Relaxed surfaces of Bi3SeS3 (P21/m)

Miller indices refer to the conventional cell with roughly a = 9.1 Å, b = 3.9 Å, c = 11.5 Å, beta = 90.2°. A slab's termination, or an adsorbate's site, needn't be the most stable one. Unless it was free, the lattice is the bulk crystal's, which may come from another functional.

A (10-1) slab with C added as an adsorbate (24 Bi, 1 C, 24 S and 8 Se atoms), relaxed in RPBE with the first 42 atoms held:
57
Lattice="8.0484 0 0 0 14.8473 0 0 0 28.6014" pbc="T T F"
Bi 3.614 6.957 5.326
Bi 6.492 6.963 5.331
S 3.112 6.786 7.811
S 6.984 6.793 7.819
S 1.023 10.687 7.809
S 5.048 10.688 7.806
Se 1.025 2.882 7.904
Se 5.047 2.946 7.928
S 3.039 14.244 7.964
S 7.056 14.244 7.961
Bi 3.046 9.326 9.212
Bi 7.051 9.331 9.218
Bi 1.023 12.967 9.253
Bi 5.049 12.975 9.257
Bi 3.04 1.807 9.605
Bi 7.055 1.807 9.598
Bi 1.023 5.236 9.588
Bi 5.047 5.336 9.588
S 1.024 8.06 10.906
S 5.046 8.095 10.941
S 2.988 4.246 11.078
S 7.107 4.244 11.075
Se 3.033 11.48 11.308
Se 7.063 11.487 11.32
S 1.024 0.381 11.418
S 5.049 0.388 11.419
Bi 1.02 9.859 12.85
Bi 5.051 9.894 12.881
Bi 3.033 14.229 13.147
Bi 7.063 14.268 13.179
S 3.035 8.889 14.609
S 7.061 8.894 14.608
Se 1.021 12.63 14.703
Se 5.051 12.639 14.712
S 0.976 5.036 14.953
S 5.094 5.034 14.951
S 3.037 1.185 15.079
S 7.06 1.221 15.116
Bi 3.035 3.948 16.443
Bi 7.059 4.052 16.441
Bi 1.028 7.477 16.433
Bi 5.044 7.478 16.427
Bi 3.034 10.971 16.673
Bi 7.059 11.293 16.715
Bi 0.989 0.162 16.811
Bi 5.08 0.165 16.822
S 1.037 9.879 18.009
S 5.032 9.878 18.006
Se 3.037 6.336 18.102
Se 7.059 6.419 18.124
S 1.054 2.46 18.223
S 5.005 2.458 18.239
S 7.06 13.514 18.222
S 3.034 13.654 18.375
C 3.014 14.569 19.85
Bi 1.494 1.101 20.64
Bi 4.506 1.117 20.658

A (10-1) slab with C added as an adsorbate (24 Bi, 1 C, 24 S and 8 Se atoms), relaxed in RPBE with the first 42 atoms held:
57
Lattice="8.0484 0 0 0 14.8473 0 0 0 28.6014" pbc="T T F"
Bi 3.614 6.957 5.326
Bi 6.492 6.963 5.331
S 3.112 6.786 7.811
S 6.984 6.793 7.819
S 1.023 10.687 7.809
S 5.048 10.688 7.806
Se 1.025 2.882 7.904
Se 5.047 2.946 7.928
S 3.039 14.244 7.964
S 7.056 14.244 7.961
Bi 3.046 9.326 9.212
Bi 7.051 9.331 9.218
Bi 1.023 12.967 9.253
Bi 5.049 12.975 9.257
Bi 3.04 1.807 9.605
Bi 7.055 1.807 9.598
Bi 1.023 5.236 9.588
Bi 5.047 5.336 9.588
S 1.024 8.06 10.906
S 5.046 8.095 10.941
S 2.988 4.246 11.078
S 7.107 4.244 11.075
Se 3.033 11.48 11.308
Se 7.063 11.487 11.32
S 1.024 0.381 11.418
S 5.049 0.388 11.419
Bi 1.02 9.859 12.85
Bi 5.051 9.894 12.881
Bi 3.033 14.229 13.147
Bi 7.063 14.268 13.179
S 3.035 8.889 14.609
S 7.061 8.894 14.608
Se 1.021 12.63 14.703
Se 5.051 12.639 14.712
S 0.976 5.036 14.953
S 5.094 5.034 14.951
S 3.037 1.185 15.079
S 7.06 1.221 15.116
Bi 3.035 3.948 16.443
Bi 7.059 4.052 16.441
Bi 1.028 7.477 16.433
Bi 5.044 7.478 16.427
Bi 7.061 11.146 16.846
Bi 1.074 14.734 16.76
Bi 4.988 14.737 16.762
Bi 3.034 11.382 16.917
C 3.031 13.629 17.882
Se 3.037 6.308 18.095
Se 7.058 6.386 18.131
S 1.047 9.895 18.106
S 5.021 9.899 18.103
S 1.166 2.333 18.329
S 4.893 2.363 18.323
S 7.057 13.407 18.268
S 3.04 13.86 19.595
Bi 4.59 1.137 20.501
Bi 1.517 1.151 20.524

A (10-1) slab (24 Bi, 24 S and 8 Se atoms), relaxed in RPBE with the first 42 atoms held:
56
Lattice="8.0484 0 0 0 14.8473 0 0 0 28.6014" pbc="T T F"
Bi 3.614 6.957 5.326
Bi 6.492 6.963 5.331
S 3.112 6.786 7.811
S 6.984 6.793 7.819
S 1.023 10.687 7.809
S 5.048 10.688 7.806
Se 1.025 2.882 7.904
Se 5.047 2.946 7.928
S 3.039 14.244 7.964
S 7.056 14.244 7.961
Bi 3.046 9.326 9.212
Bi 7.051 9.331 9.218
Bi 1.023 12.967 9.253
Bi 5.049 12.975 9.257
Bi 3.04 1.807 9.605
Bi 7.055 1.807 9.598
Bi 1.023 5.236 9.588
Bi 5.047 5.336 9.588
S 1.024 8.06 10.906
S 5.046 8.095 10.941
S 2.988 4.246 11.078
S 7.107 4.244 11.075
Se 3.033 11.48 11.308
Se 7.063 11.487 11.32
S 1.024 0.381 11.418
S 5.049 0.388 11.419
Bi 1.02 9.859 12.85
Bi 5.051 9.894 12.881
Bi 3.033 14.229 13.147
Bi 7.063 14.268 13.179
S 3.035 8.889 14.609
S 7.061 8.894 14.608
Se 1.021 12.63 14.703
Se 5.051 12.639 14.712
S 0.976 5.036 14.953
S 5.094 5.034 14.951
S 3.037 1.185 15.079
S 7.06 1.221 15.116
Bi 3.035 3.948 16.443
Bi 7.059 4.052 16.441
Bi 1.028 7.477 16.433
Bi 5.044 7.478 16.427
Bi 3.035 11.157 16.764
Bi 7.061 11.164 16.772
Bi 1.034 14.801 16.804
Bi 5.04 14.805 16.809
Se 3.037 6.335 18.102
Se 7.059 6.402 18.129
S 1.028 9.885 18.064
S 5.044 9.884 18.061
S 1.104 2.484 18.207
S 4.97 2.489 18.217
S 3.035 13.444 18.215
S 7.062 13.443 18.215
Bi 1.604 2.291 20.692
Bi 4.482 2.312 20.704

A (10-1) slab with H added as an adsorbate (24 Bi, 1 H, 24 S and 8 Se atoms), relaxed in RPBE with the first 42 atoms held:
57
Lattice="8.0484 0 0 0 14.8473 0 0 0 28.6014" pbc="T T F"
Bi 3.614 6.957 5.326
Bi 6.492 6.963 5.331
S 3.112 6.786 7.811
S 6.984 6.793 7.819
S 1.023 10.687 7.809
S 5.048 10.688 7.806
Se 1.025 2.882 7.904
Se 5.047 2.946 7.928
S 3.039 14.244 7.964
S 7.056 14.244 7.961
Bi 3.046 9.326 9.212
Bi 7.051 9.331 9.218
Bi 1.023 12.967 9.253
Bi 5.049 12.975 9.257
Bi 3.04 1.807 9.605
Bi 7.055 1.807 9.598
Bi 1.023 5.236 9.588
Bi 5.047 5.336 9.588
S 1.024 8.06 10.906
S 5.046 8.095 10.941
S 2.988 4.246 11.078
S 7.107 4.244 11.075
Se 3.033 11.48 11.308
Se 7.063 11.487 11.32
S 1.024 0.381 11.418
S 5.049 0.388 11.419
Bi 1.02 9.859 12.85
Bi 5.051 9.894 12.881
Bi 3.033 14.229 13.147
Bi 7.063 14.268 13.179
S 3.035 8.889 14.609
S 7.061 8.894 14.608
Se 1.021 12.63 14.703
Se 5.051 12.639 14.712
S 0.976 5.036 14.953
S 5.094 5.034 14.951
S 3.037 1.185 15.079
S 7.06 1.221 15.116
Bi 3.035 3.948 16.443
Bi 7.059 4.052 16.441
Bi 1.028 7.477 16.433
Bi 5.044 7.478 16.427
Bi 5.079 0.023 16.752
Bi 3.034 11.166 16.78
Bi 7.059 11.184 16.764
Bi 1.043 14.814 16.841
S 1.031 2.527 18.145
Se 3.035 6.331 18.108
Se 7.061 6.4 18.128
S 1.029 9.884 18.055
S 5.04 9.898 18.058
S 7.068 13.459 18.213
S 5.001 2.383 18.306
S 3.056 13.497 18.279
Bi 4.15 1.039 20.315
Bi 1.701 2.806 20.646
H 0.749 1.364 21.258

A (10-1) slab with H added as an adsorbate (24 Bi, 1 H, 24 S and 8 Se atoms), relaxed in RPBE with the first 42 atoms held:
57
Lattice="8.0484 0 0 0 14.8473 0 0 0 28.6014" pbc="T T F"
Bi 3.614 6.957 5.326
Bi 6.492 6.963 5.331
S 3.112 6.786 7.811
S 6.984 6.793 7.819
S 1.023 10.687 7.809
S 5.048 10.688 7.806
Se 1.025 2.882 7.904
Se 5.047 2.946 7.928
S 3.039 14.244 7.964
S 7.056 14.244 7.961
Bi 3.046 9.326 9.212
Bi 7.051 9.331 9.218
Bi 1.023 12.967 9.253
Bi 5.049 12.975 9.257
Bi 3.04 1.807 9.605
Bi 7.055 1.807 9.598
Bi 1.023 5.236 9.588
Bi 5.047 5.336 9.588
S 1.024 8.06 10.906
S 5.046 8.095 10.941
S 2.988 4.246 11.078
S 7.107 4.244 11.075
Se 3.033 11.48 11.308
Se 7.063 11.487 11.32
S 1.024 0.381 11.418
S 5.049 0.388 11.419
Bi 1.02 9.859 12.85
Bi 5.051 9.894 12.881
Bi 3.033 14.229 13.147
Bi 7.063 14.268 13.179
S 3.035 8.889 14.609
S 7.061 8.894 14.608
Se 1.021 12.63 14.703
Se 5.051 12.639 14.712
S 0.976 5.036 14.953
S 5.094 5.034 14.951
S 3.037 1.185 15.079
S 7.06 1.221 15.116
Bi 3.035 3.948 16.443
Bi 7.059 4.052 16.441
Bi 1.028 7.477 16.433
Bi 5.044 7.478 16.427
Bi 7.075 11.02 16.644
Bi 4.881 0.17 16.708
Bi 3.052 11.182 16.675
Bi 1.017 14.828 16.86
S 1.037 9.893 18.009
S 5.053 9.898 18.008
Se 3.037 6.327 18.096
Se 7.058 6.406 18.128
S 1.089 2.483 18.196
S 4.945 2.483 18.21
S 3.035 13.503 18.182
S 7.206 13.325 18.441
H 0.19 12.858 19.185
Bi 4.398 1.923 20.687
Bi 1.573 2.54 20.725

A (10-1) slab with OH added as an adsorbate (24 Bi, 1 H, 1 O, 24 S and 8 Se atoms), relaxed in RPBE with the first 42 atoms held:
58
Lattice="8.0484 0 0 0 14.8473 0 0 0 28.6014" pbc="T T F"
Bi 3.614 6.957 5.326
Bi 6.492 6.963 5.331
S 3.112 6.786 7.811
S 6.984 6.793 7.819
S 1.023 10.687 7.809
S 5.048 10.688 7.806
Se 1.025 2.882 7.904
Se 5.047 2.946 7.928
S 3.039 14.244 7.964
S 7.056 14.244 7.961
Bi 3.046 9.326 9.212
Bi 7.051 9.331 9.218
Bi 1.023 12.967 9.253
Bi 5.049 12.975 9.257
Bi 3.04 1.807 9.605
Bi 7.055 1.807 9.598
Bi 1.023 5.236 9.588
Bi 5.047 5.336 9.588
S 1.024 8.06 10.906
S 5.046 8.095 10.941
S 2.988 4.246 11.078
S 7.107 4.244 11.075
Se 3.033 11.48 11.308
Se 7.063 11.487 11.32
S 1.024 0.381 11.418
S 5.049 0.388 11.419
Bi 1.02 9.859 12.85
Bi 5.051 9.894 12.881
Bi 3.033 14.229 13.147
Bi 7.063 14.268 13.179
S 3.035 8.889 14.609
S 7.061 8.894 14.608
Se 1.021 12.63 14.703
Se 5.051 12.639 14.712
S 0.976 5.036 14.953
S 5.094 5.034 14.951
S 3.037 1.185 15.079
S 7.06 1.221 15.116
Bi 3.035 3.948 16.443
Bi 7.059 4.052 16.441
Bi 1.028 7.477 16.433
Bi 5.044 7.478 16.427
Bi 5.095 0.05 16.718
Bi 3.041 11.091 16.743
Bi 7.067 11.199 16.73
Bi 1.039 14.836 16.828
S 1.042 9.883 18.033
S 5.04 9.894 18.038
Se 3.036 6.326 18.106
Se 7.06 6.392 18.123
S 1.024 2.501 18.152
S 7.07 13.469 18.205
S 4.961 2.321 18.368
S 3.061 13.713 18.46
Bi 4.111 0.721 20.202
Bi 1.535 2.408 20.681
H 0.327 0.066 20.765
O 0.22 0.865 21.312

A (10-1) slab with N added as an adsorbate (24 Bi, 1 N, 24 S and 8 Se atoms), relaxed in RPBE with the first 42 atoms held:
57
Lattice="8.0484 0 0 0 14.8473 0 0 0 28.6014" pbc="T T F"
Bi 3.614 6.957 5.326
Bi 6.492 6.963 5.331
S 3.112 6.786 7.811
S 6.984 6.793 7.819
S 1.023 10.687 7.809
S 5.048 10.688 7.806
Se 1.025 2.882 7.904
Se 5.047 2.946 7.928
S 3.039 14.244 7.964
S 7.056 14.244 7.961
Bi 3.046 9.326 9.212
Bi 7.051 9.331 9.218
Bi 1.023 12.967 9.253
Bi 5.049 12.975 9.257
Bi 3.04 1.807 9.605
Bi 7.055 1.807 9.598
Bi 1.023 5.236 9.588
Bi 5.047 5.336 9.588
S 1.024 8.06 10.906
S 5.046 8.095 10.941
S 2.988 4.246 11.078
S 7.107 4.244 11.075
Se 3.033 11.48 11.308
Se 7.063 11.487 11.32
S 1.024 0.381 11.418
S 5.049 0.388 11.419
Bi 1.02 9.859 12.85
Bi 5.051 9.894 12.881
Bi 3.033 14.229 13.147
Bi 7.063 14.268 13.179
S 3.035 8.889 14.609
S 7.061 8.894 14.608
Se 1.021 12.63 14.703
Se 5.051 12.639 14.712
S 0.976 5.036 14.953
S 5.094 5.034 14.951
S 3.037 1.185 15.079
S 7.06 1.221 15.116
Bi 3.035 3.948 16.443
Bi 7.059 4.052 16.441
Bi 1.028 7.477 16.433
Bi 5.044 7.478 16.427
Bi 3.035 10.943 16.548
Bi 7.062 11.252 16.726
Bi 1.047 0.031 16.808
Bi 5.019 0.038 16.817
S 1.066 9.898 17.993
S 5.007 9.898 17.99
Se 3.037 6.326 18.1
Se 7.059 6.405 18.119
N 3.034 14.258 18.089
S 1.091 2.442 18.289
S 4.974 2.45 18.29
S 7.062 13.453 18.257
S 3.031 14.287 19.698
Bi 1.5 1.564 20.661
Bi 4.527 1.592 20.662

A (10-1) slab (24 Bi, 24 S and 8 Se atoms), relaxed in RPBE with the first 42 atoms held:
56
Lattice="8.0484 0 0 0 14.8473 0 0 0 28.6014" pbc="T T F"
Bi 3.614 6.957 5.326
Bi 6.492 6.963 5.331
S 3.112 6.786 7.811
S 6.984 6.793 7.819
S 1.023 10.687 7.809
S 5.048 10.688 7.806
Se 1.025 2.882 7.904
Se 5.047 2.946 7.928
S 3.039 14.244 7.964
S 7.056 14.244 7.961
Bi 3.046 9.326 9.212
Bi 7.051 9.331 9.218
Bi 1.023 12.967 9.253
Bi 5.049 12.975 9.257
Bi 3.04 1.807 9.605
Bi 7.055 1.807 9.598
Bi 1.023 5.236 9.588
Bi 5.047 5.336 9.588
S 1.024 8.06 10.906
S 5.046 8.095 10.941
S 2.988 4.246 11.078
S 7.107 4.244 11.075
Se 3.033 11.48 11.308
Se 7.063 11.487 11.32
S 1.024 0.381 11.418
S 5.049 0.388 11.419
Bi 1.02 9.859 12.85
Bi 5.051 9.894 12.881
Bi 3.033 14.229 13.147
Bi 7.063 14.268 13.179
S 3.035 8.889 14.609
S 7.061 8.894 14.608
Se 1.021 12.63 14.703
Se 5.051 12.639 14.712
S 0.976 5.036 14.953
S 5.094 5.034 14.951
S 3.037 1.185 15.079
S 7.06 1.221 15.116
Bi 3.035 3.948 16.443
Bi 7.059 4.052 16.441
Bi 1.028 7.477 16.433
Bi 5.044 7.478 16.427
Bi 0.87 0.056 16.671
Bi 3.099 11.229 16.74
Bi 7.098 11.162 16.804
Bi 4.716 14.501 16.909
S 5.04 9.921 18.048
Se 3.037 6.334 18.105
Se 7.06 6.402 18.135
S 1.082 9.96 18.082
S 4.913 2.426 18.182
S 1.032 2.493 18.153
S 6.976 13.46 18.171
Bi 1.409 2.401 20.705
Bi 4.445 2.603 20.68
S 3.051 0.47 21.007

A (10-1) slab with Bi2S4Se2 beyond the crystal's formula (20 Bi, 22 S and 8 Se atoms), relaxed in r2SCAN+rVV10:
50
Lattice="7.7851 0 0 0 14.5543 0 0 0 24.924" pbc="T T F"
S 0.954 10.424 7.342
S 4.879 10.435 7.339
S 6.81 14.065 7.423
Se 4.859 2.945 7.499
Se 0.949 2.955 7.485
S 2.903 13.913 7.452
S 6.849 6.501 7.558
Bi 2.928 9.24 8.633
Bi 0.966 12.706 8.73
Bi 4.857 12.725 8.73
Bi 6.831 8.857 8.82
Bi 6.8 1.729 9.029
Bi 2.909 1.887 9.201
Bi 0.833 5.31 9.178
Bi 4.836 5.198 9.315
S 0.999 7.862 10.509
S 4.846 7.837 10.554
Se 2.92 11.173 10.63
S 6.797 4.282 10.71
S 2.977 3.989 10.818
Se 6.787 11.248 10.84
S 0.972 0.334 10.915
S 4.867 0.335 10.859
Bi 4.881 9.637 12.395
Bi 0.946 9.727 12.396
Bi 6.839 13.796 12.528
Bi 2.904 13.886 12.529
S 6.813 8.635 14.009
S 4.808 4.98 14.106
S 2.918 8.634 14.065
Se 0.998 12.275 14.084
S 0.988 4.687 14.214
Se 4.865 12.35 14.294
S 2.939 1.132 14.37
S 6.786 1.107 14.415
Bi 2.949 3.771 15.609
Bi 6.952 3.659 15.746
Bi 4.877 7.081 15.723
Bi 0.985 7.24 15.895
Bi 0.954 0.112 16.104
Bi 2.928 10.798 16.194
Bi 6.819 10.817 16.194
Bi 4.857 14.284 16.291
S 0.936 2.468 17.366
Se 2.926 6.023 17.425
Se 6.836 6.013 17.439
S 0.975 9.458 17.501
S 4.882 9.61 17.472
S 2.906 13.088 17.585
S 6.831 13.099 17.582

A (10-1) slab with S2 beyond the crystal's formula (12 Bi, 14 S and 4 Se atoms), relaxed in r2SCAN+rVV10:
30
Lattice="3.8926 0 0 0 14.5543 0 0 0 31.8236" pbc="T T F"
S 0.973 6.493 8.091
Bi 2.919 5.132 9.058
S 0.973 10.196 10.796
S 2.919 13.803 10.798
Se 0.973 2.978 11.088
S 2.919 6.22 11.394
Bi 0.973 12.555 12.079
Bi 2.919 8.929 12.258
Bi 2.919 1.619 12.638
Bi 0.973 4.974 13.144
S 0.973 7.806 14.089
S 0.973 0.19 14.226
Se 2.919 11.175 14.198
S 2.919 3.598 14.467
Bi 0.973 9.721 15.816
Bi 2.919 13.803 16.008
S 0.973 5.37 17.356
S 2.919 8.779 17.597
Se 0.973 12.348 17.625
S 2.919 1.163 17.735
Bi 2.919 3.995 18.679
Bi 0.973 7.35 19.185
Bi 0.973 0.039 19.566
Bi 2.919 10.968 19.744
S 0.973 2.748 20.43
Se 2.919 5.991 20.735
S 0.973 9.72 21.026
S 2.919 13.327 21.027
Bi 0.973 3.837 22.765
S 2.919 2.476 23.732

A (10-1) slab with Bi2S4Se2 beyond the crystal's formula (26 Bi, 28 S and 10 Se atoms), relaxed in r2SCAN+rVV10:
64
Lattice="3.8926 0 0 0 29.1087 0 0 0 31.8242" pbc="T T F"
Se 2.919 1.967 7.362
S 0.973 5.661 7.533
S 0.973 21.137 8.123
Bi 0.973 0.675 8.723
Bi 2.919 4.646 8.856
Bi 2.919 19.747 9.052
S 0.973 10.103 10.797
S 2.919 13.705 10.77
S 0.973 24.775 10.79
S 2.919 28.386 10.803
Se 0.973 2.842 10.966
S 2.919 6.318 11.124
Se 0.973 17.528 11.056
S 2.919 20.769 11.412
Bi 0.973 12.464 12.062
Bi 0.973 27.062 12.104
Bi 2.919 8.84 12.269
Bi 2.919 23.454 12.261
Bi 2.919 16.091 12.584
Bi 2.919 1.781 12.783
Bi 0.973 5.183 12.835
Bi 0.973 19.437 13.14
S 0.973 7.737 14.129
S 0.973 22.372 14.071
Se 2.919 25.764 14.148
Se 2.919 11.166 14.238
S 0.973 14.709 14.166
S 0.973 0.23 14.296
S 2.919 3.856 14.332
S 2.919 18.063 14.433
Bi 0.973 9.732 15.832
Bi 0.973 24.274 15.812
Bi 2.919 13.791 15.992
Bi 2.919 28.358 16.012
S 0.973 5.46 17.392
S 0.973 19.667 17.492
S 2.919 23.293 17.529
Se 0.973 12.357 17.587
S 2.919 8.814 17.658
S 2.919 15.786 17.695
Se 0.973 26.868 17.676
S 2.919 1.151 17.753
Bi 2.919 4.086 18.684
Bi 2.919 18.34 18.99
Bi 0.973 21.742 19.042
Bi 0.973 7.432 19.241
Bi 0.973 0.069 19.563
Bi 0.973 14.683 19.555
Bi 2.919 25.57 19.72
Bi 2.919 11.059 19.763
S 0.973 2.754 20.412
S 0.973 17.205 20.7
Se 2.919 5.995 20.769
Se 2.919 20.681 20.858
S 2.919 13.42 21.027
S 0.973 24.246 21.021
S 2.919 27.857 21.034
S 0.973 9.818 21.054
Bi 0.973 3.776 22.772
Bi 0.973 18.877 22.968
Bi 2.919 22.848 23.101
S 2.919 2.386 23.701
S 2.919 17.862 24.291
Se 0.973 21.556 24.462

A (10-1) slab with S2Se2 beyond the crystal's formula (24 Bi, 26 S and 10 Se atoms), relaxed in r2SCAN+rVV10:
60
Lattice="3.8926 0 0 0 29.1087 0 0 0 31.8242" pbc="T T F"
Se 2.919 1.931 7.54
S 0.973 5.81 7.658
Bi 2.919 4.756 8.948
Bi 0.973 0.818 9.088
S 2.919 13.658 10.704
Se 0.973 17.522 10.747
S 0.973 10.056 10.848
S 0.973 24.676 10.759
S 2.919 28.269 10.829
S 2.919 20.945 10.944
Se 0.973 2.841 10.992
S 2.919 6.307 11.229
Bi 0.973 12.552 12.055
Bi 0.973 26.868 12.108
Bi 2.919 23.209 12.193
Bi 2.919 8.921 12.322
Bi 2.919 16.36 12.383
Bi 0.973 19.685 12.568
Bi 2.919 1.701 12.878
Bi 0.973 5.341 13.035
S 0.973 14.722 14.099
S 2.919 18.341 14.068
S 0.973 22.275 14.072
S 0.973 7.705 14.237
Se 2.919 25.782 14.223
S 0.973 0.236 14.277
Se 2.919 11.153 14.277
S 2.919 3.817 14.368
Bi 0.973 24.258 15.716
Bi 2.919 13.784 15.779
Bi 0.973 9.74 16.046
Bi 2.919 28.374 16.108
Se 0.973 12.37 17.547
S 0.973 19.706 17.456
S 2.919 23.287 17.547
S 2.919 15.819 17.587
Se 0.973 26.849 17.601
S 2.919 8.801 17.726
S 2.919 1.248 17.752
S 0.973 5.182 17.756
Bi 2.919 18.182 18.789
Bi 0.973 21.822 18.947
Bi 2.919 3.838 19.256
Bi 0.973 7.163 19.441
Bi 0.973 14.602 19.502
Bi 0.973 0.314 19.631
Bi 2.919 25.764 19.717
Bi 2.919 10.971 19.769
S 0.973 17.216 20.595
Se 2.919 20.682 20.832
S 0.973 2.578 20.88
S 2.919 13.467 20.976
S 0.973 24.363 20.995
Se 2.919 6.002 21.077
S 0.973 9.865 21.12
S 2.919 27.955 21.065
Bi 2.919 22.705 22.736
Bi 0.973 18.767 22.876
S 2.919 17.713 24.166
Se 0.973 21.592 24.285

A (10-1) slab with BiS3Se beyond the crystal's formula (22 Bi, 24 S and 8 Se atoms), relaxed in r2SCAN+rVV10:
54
Lattice="7.7851 0 0 0 14.5543 0 0 0 28.3424" pbc="T T F"
Bi 6.789 4.49 7.676
Se 0.951 3.065 9.012
Se 4.864 3.099 8.982
S 6.793 13.74 9.036
S 0.968 10.213 9.071
S 4.852 10.205 9.069
S 2.913 13.819 9.067
S 6.813 6.427 9.237
S 2.91 6.401 9.334
Bi 0.961 12.561 10.346
Bi 4.857 12.561 10.346
Bi 2.918 8.74 10.546
Bi 6.798 9.063 10.487
Bi 6.799 1.756 10.793
Bi 2.904 1.59 10.878
Bi 1.021 5.167 11.031
Bi 4.805 5.21 11.029
S 0.953 7.746 12.349
S 4.875 7.762 12.334
S 4.835 0.331 12.416
S 1.004 0.366 12.373
S 2.919 3.835 12.399
S 6.804 3.802 12.417
Se 6.814 11.186 12.468
Se 2.892 11.21 12.573
Bi 0.995 9.666 14.065
Bi 4.851 9.723 14.114
Bi 2.934 13.8 14.229
Bi 6.79 13.857 14.277
Se 4.893 12.313 15.77
S 4.866 5.133 15.944
S 0.981 5.167 15.925
S 2.95 8.638 15.926
Se 0.972 12.338 15.874
S 2.91 1.207 16.009
S 6.832 1.222 15.994
S 6.781 8.603 15.97
Bi 2.98 3.759 17.314
Bi 6.764 3.802 17.312
Bi 0.986 7.213 17.55
Bi 4.881 7.378 17.464
Bi 4.867 0.229 17.797
Bi 0.987 14.46 17.855
Bi 2.929 10.962 17.996
Bi 6.824 10.962 17.996
S 4.875 2.568 19.008
S 0.972 2.541 19.105
Se 6.834 5.904 19.33
S 4.872 9.704 19.276
S 0.992 9.783 19.306
S 2.933 13.318 19.273
S 6.817 13.31 19.272
Se 2.921 5.869 19.36
Bi 0.996 4.478 20.666

A (10-1) slab with BiS3Se beyond the crystal's formula (28 Bi, 30 S and 10 Se atoms), relaxed in r2SCAN+rVV10:
68
Lattice="3.8926 0 0 0 29.1087 0 0 0 31.8809" pbc="T T F"
S 2.919 28.262 7.307
Se 0.973 2.985 7.479
S 0.973 9.992 7.496
S 0.973 24.72 7.457
S 2.919 6.367 7.681
Bi 0.973 27.119 8.617
Bi 0.973 12.275 8.71
Bi 2.919 8.634 8.931
Bi 2.919 23.43 8.896
Bi 2.919 1.843 9.113
Bi 0.973 5.157 9.32
S 0.973 22.157 10.555
S 2.919 3.784 10.809
S 0.973 7.66 10.839
Se 2.919 11.218 10.829
S 0.973 14.652 10.836
Se 2.919 25.495 10.76
S 0.973 0.166 10.852
Bi 0.973 9.693 12.429
Bi 2.919 13.812 12.358
Bi 0.973 23.938 12.351
Bi 2.919 28.286 12.446
S 0.973 4.913 14.12
S 2.919 8.55 14.238
S 2.919 22.944 14.218
Se 0.973 26.651 14.189
S 2.919 1.023 14.265
S 0.973 19.342 14.334
Se 0.973 12.151 14.416
S 2.919 15.563 14.563
Bi 2.919 3.612 15.554
Bi 0.973 7.073 15.665
Bi 2.919 18.012 15.773
Bi 0.973 21.547 15.761
Bi 2.919 25.499 16.12
Bi 0.973 29.035 16.108
Bi 2.919 10.864 16.216
Bi 0.973 14.325 16.327
S 0.973 2.374 17.318
Se 2.919 5.786 17.465
S 2.919 27.705 17.547
S 0.973 9.387 17.643
S 0.973 16.914 17.616
Se 2.919 20.395 17.692
S 0.973 24.102 17.663
S 2.919 13.024 17.761
Bi 0.973 18.76 19.435
Bi 0.973 4.126 19.523
Bi 2.919 8.244 19.452
Bi 2.919 23.108 19.53
S 2.919 3.285 21.045
S 2.919 10.278 21.042
S 2.919 17.772 21.029
Se 0.973 6.719 21.052
S 0.973 14.153 21.072
Se 0.973 21.551 21.121
S 2.919 24.889 21.326
Bi 2.919 12.78 22.561
Bi 0.973 16.094 22.768
Bi 0.973 9.304 22.95
Bi 0.973 23.616 22.985
Bi 2.919 5.662 23.171
Bi 2.919 19.927 23.264
S 0.973 11.571 24.2
S 2.919 7.946 24.385
Se 2.919 14.952 24.402
S 2.919 22.326 24.424
S 0.973 18.784 24.574

A (10-1) slab with Bi2S2Se2 beyond the crystal's formula (14 Bi, 14 S and 6 Se atoms), relaxed in r2SCAN+rVV10:
34
Lattice="3.8926 0 0 0 14.5543 0 0 0 31.8242" pbc="T T F"
Se 2.919 1.925 7.382
S 0.973 5.575 7.449
Bi 0.973 0.63 8.755
Bi 2.919 4.609 8.809
S 0.973 10.151 10.805
S 2.919 13.764 10.803
Se 0.973 2.817 10.922
S 2.919 6.343 11.075
Bi 0.973 12.434 12.113
Bi 2.919 8.811 12.266
Bi 2.919 1.73 12.748
Bi 0.973 5.152 12.777
S 0.973 7.738 14.101
Se 2.919 11.213 14.194
S 0.973 0.223 14.26
S 2.919 3.837 14.262
Bi 0.973 9.724 15.822
Bi 2.919 13.8 16.002
S 0.973 5.132 17.562
S 2.919 8.746 17.564
Se 0.973 12.31 17.63
S 2.919 1.23 17.723
Bi 2.919 3.817 19.047
Bi 0.973 7.239 19.077
Bi 0.973 0.158 19.559
Bi 2.919 11.089 19.712
S 0.973 2.626 20.75
Se 2.919 6.151 20.902
S 0.973 9.759 21.021
S 2.919 13.372 21.019
Bi 0.973 4.36 23.015
Bi 2.919 8.339 23.069
S 2.919 3.393 24.375
Se 0.973 7.044 24.442

A (10-1) slab with CO added as an adsorbate (24 Bi, 1 C, 1 O, 24 S and 8 Se atoms), relaxed in RPBE with the first 42 atoms held:
58
Lattice="8.0484 0 0 0 14.8473 0 0 0 28.6014" pbc="T T F"
Bi 3.614 6.957 5.326
Bi 6.492 6.963 5.331
S 3.112 6.786 7.811
S 6.984 6.793 7.819
S 1.023 10.687 7.809
S 5.048 10.688 7.806
Se 1.025 2.882 7.904
Se 5.047 2.946 7.928
S 3.039 14.244 7.964
S 7.056 14.244 7.961
Bi 3.046 9.326 9.212
Bi 7.051 9.331 9.218
Bi 1.023 12.967 9.253
Bi 5.049 12.975 9.257
Bi 3.04 1.807 9.605
Bi 7.055 1.807 9.598
Bi 1.023 5.236 9.588
Bi 5.047 5.336 9.588
S 1.024 8.06 10.906
S 5.046 8.095 10.941
S 2.988 4.246 11.078
S 7.107 4.244 11.075
Se 3.033 11.48 11.308
Se 7.063 11.487 11.32
S 1.024 0.381 11.418
S 5.049 0.388 11.419
Bi 1.02 9.859 12.85
Bi 5.051 9.894 12.881
Bi 3.033 14.229 13.147
Bi 7.063 14.268 13.179
S 3.035 8.889 14.609
S 7.061 8.894 14.608
Se 1.021 12.63 14.703
Se 5.051 12.639 14.712
S 0.976 5.036 14.953
S 5.094 5.034 14.951
S 3.037 1.185 15.079
S 7.06 1.221 15.116
Bi 3.035 3.948 16.443
Bi 7.059 4.052 16.441
Bi 1.028 7.477 16.433
Bi 5.044 7.478 16.427
Bi 3.035 11.156 16.767
Bi 7.061 11.165 16.773
Bi 1.034 14.801 16.806
Bi 5.038 14.805 16.809
Se 3.037 6.334 18.102
Se 7.058 6.402 18.128
S 1.028 9.885 18.066
S 5.044 9.884 18.062
S 1.101 2.478 18.21
S 4.97 2.486 18.213
S 3.036 13.442 18.216
S 7.061 13.443 18.215
Bi 1.594 2.265 20.695
Bi 4.473 2.28 20.698
C 7.653 6.174 22.527
O 7.839 7.293 22.621
